Relaxed crystal structures

BaHgF4 (I4/mcm), relaxed in r2SCAN+rVV10:
{"group": "I4/mcm", "cell": {"a": 5.968, "c": 11.712}, "sites": [["Ba", "4a", 0, 0, 0.25], ["Hg", "4d", 0, 0.5, 0], ["F", "16l", 0.2081, 0.7081, 0.119]]}

KNiF4 (P21/c), relaxed in r2SCAN+rVV10:
{"group": "P2_1/c", "cell": {"a": 5.941, "b": 5.25, "c": 4.979, "beta": 87.4}, "sites": [["K", "2a", 0, 0, 0], ["Ni", "2d", 0.5, 0, 0.5], ["F", "4e", 0.2069, 0.0695, 0.4805], ["F", "4e", 0.4319, 0.6727, 0.3113]]}

ArNiF4 (P21/c), relaxed in r2SCAN+rVV10:
{"group": "P2_1/c", "cell": {"a": 8.074, "b": 4.496, "c": 5.092, "beta": 81.45}, "sites": [["Ar", "2a", 0, 0, 0], ["Ni", "2d", 0.5, 0, 0.5], ["F", "4e", 0.3144, 0.1977, 0.5443], ["F", "4e", 0.4095, 0.751, 0.2705]]}

ArNiF4 (P21/c), no spin, relaxed in r2SCAN+rVV10:
{"group": "P2_1/c", "cell": {"a": 8.042, "b": 4.421, "c": 5.077, "beta": 83.21}, "sites": [["Ar", "2a", 0, 0, 0], ["Ni", "2d", 0.5, 0, 0.5], ["F", "4e", 0.3123, 0.1974, 0.5346], ["F", "4e", 0.4099, 0.7498, 0.2668]]}

ArFeF4 (P21/c), relaxed in r2SCAN+rVV10:
{"group": "P2_1/c", "cell": {"a": 7.658, "b": 4.976, "c": 5.189, "beta": 88.67}, "sites": [["Ar", "2a", 0, 0, 0], ["Fe", "2d", 0.5, 0, 0.5], ["F", "4e", 0.2928, 0.1186, 0.4751], ["F", "4e", 0.4328, 0.6814, 0.3001]]}

ArNiF4 (P-1), relaxed in r2SCAN+rVV10:
{"group": "P-1", "cell": {"a": 8.036, "b": 4.503, "c": 5.094, "alpha": 90, "beta": 81.46, "gamma": 90.67}, "sites": [["Ar", "1a", 0, 0, 0], ["Ar", "1g", 0, 0.5, 0.5], ["Ni", "1f", 0.5, 0, 0.5], ["Ni", "1e", 0.5, 0.5, 0], ["F", "2i", 0.3183, 0.2125, 0.5433], ["F", "2i", 0.3122, 0.3125, 0.0442], ["F", "2i", 0.4062, 0.7656, 0.2752], ["F", "2i", 0.4062, 0.7636, 0.7673]]}
